Relaxed surfaces of CrTa3S6 (P6322)

Miller indices refer to the conventional cell with roughly a = 5.7 Å, c = 12.2 Å. A slab's termination, or an adsorbate's site, needn't be the most stable one. Unless it was free, the lattice is the bulk crystal's, which may come from another functional.

A (0001) slab (4 Cr, 24 S and 12 Ta atoms, net moment 13.4 μB), relaxed in RPBE:
40
Lattice="5.8072 0 0 0 10.0584 0 0 0 27.3758" pbc="T T F"
Cr 5.785 6.708 7.708
S 1.929 0.022 9.029
S 4.841 1.667 9.04
S 1.951 3.341 9.028
S 4.814 4.994 9.03
S 1.963 6.693 9.015
S 4.829 8.429 9.03
Ta 0.022 0.016 10.625
Ta 2.907 1.676 10.62
Ta 0.027 3.333 10.587
Ta 2.882 5.014 10.624
Ta 5.805 6.707 10.649
Ta 2.876 8.4 10.585
S 1.944 0.005 12.204
S 4.844 1.684 12.196
S 1.938 3.347 12.205
S 4.837 5.011 12.176
S 1.94 6.708 12.187
S 4.826 8.392 12.175
Cr 5.804 3.352 13.692
Cr 2.907 8.382 13.684
S 0.964 1.678 15.189
S 3.885 3.362 15.2
S 0.959 5.034 15.171
S 3.866 6.713 15.18
S 0.966 8.376 15.171
S 3.874 10.04 15.199
Ta 2.906 1.678 16.726
Ta 0.028 3.371 16.791
Ta 2.881 5.045 16.75
Ta 5.804 6.705 16.756
Ta 2.876 8.362 16.788
Ta 0.022 10.043 16.752
S 3.882 3.4 18.346
S 0.974 5.051 18.347
S 3.87 6.697 18.336
S 0.952 8.37 18.347
S 3.897 10.023 18.345
S 0.941 1.664 18.361
Cr 2.926 1.679 19.668

A (0001) slab with N added as an adsorbate (4 Cr, 1 N, 24 S and 12 Ta atoms, net moment 10.2 μB), relaxed in RPBE with the first 27 atoms held:
41
Lattice="5.8072 0 0 0 10.0584 0 0 0 27.3758" pbc="T T F"
Cr 5.785 6.708 6.458
S 1.929 0.022 7.779
S 4.841 1.667 7.79
S 1.951 3.341 7.778
S 4.814 4.994 7.78
S 1.963 6.693 7.765
S 4.829 8.429 7.78
Ta 0.027 3.333 9.337
Ta 2.876 8.4 9.335
Ta 0.022 0.016 9.375
Ta 2.907 1.676 9.37
Ta 2.882 5.014 9.374
Ta 5.805 6.707 9.399
S 4.844 1.684 10.946
S 4.837 5.011 10.926
S 1.94 6.708 10.937
S 4.826 8.392 10.925
S 1.944 0.005 10.954
S 1.938 3.347 10.955
Cr 5.804 3.352 12.442
Cr 2.907 8.382 12.434
S 0.964 1.678 13.939
S 0.959 5.034 13.921
S 3.866 6.713 13.93
S 0.966 8.376 13.921
S 3.874 10.04 13.949
S 3.885 3.362 13.95
Ta 2.921 1.671 15.512
Ta 0.041 3.359 15.534
Ta 2.913 5.041 15.505
Ta 5.78 6.73 15.502
Ta 2.889 8.376 15.543
Ta 5.786 10.027 15.507
S 0.955 1.602 17.099
S 3.943 3.358 17.097
S 0.958 5.102 17.103
S 3.867 6.71 17.091
S 0.947 8.376 17.09
S 3.869 10.047 17.093
Cr 1.947 3.345 18.199
N 1.941 3.335 19.735

A (0001) slab (4 Cr, 24 S and 12 Ta atoms, net moment 13.1 μB), relaxed in RPBE with the first 27 atoms held:
40
Lattice="5.8072 0 0 0 10.0584 0 0 0 27.3758" pbc="T T F"
Cr 5.785 6.708 6.458
S 1.929 0.022 7.779
S 4.841 1.667 7.79
S 1.951 3.341 7.778
S 4.814 4.994 7.78
S 1.963 6.693 7.765
S 4.829 8.429 7.78
Ta 0.027 3.333 9.337
Ta 2.876 8.4 9.335
Ta 0.022 0.016 9.375
Ta 2.907 1.676 9.37
Ta 2.882 5.014 9.374
Ta 5.805 6.707 9.399
S 4.844 1.684 10.946
S 4.837 5.011 10.926
S 1.94 6.708 10.937
S 4.826 8.392 10.925
S 1.944 0.005 10.954
S 1.938 3.347 10.955
Cr 5.804 3.352 12.442
Cr 2.907 8.382 12.434
S 0.964 1.678 13.939
S 0.959 5.034 13.921
S 3.866 6.713 13.93
S 0.966 8.376 13.921
S 3.874 10.04 13.949
S 3.885 3.362 13.95
Ta 2.919 1.673 15.516
Ta 0.056 3.358 15.54
Ta 2.915 5.037 15.511
Ta 5.777 6.739 15.491
Ta 2.888 8.377 15.54
Ta 5.782 10.02 15.498
S 0.931 1.556 17.107
S 3.991 3.358 17.106
S 0.933 5.154 17.105
S 3.865 6.713 17.093
S 0.944 8.378 17.088
S 3.864 10.048 17.095
Cr 1.94 3.354 18.036
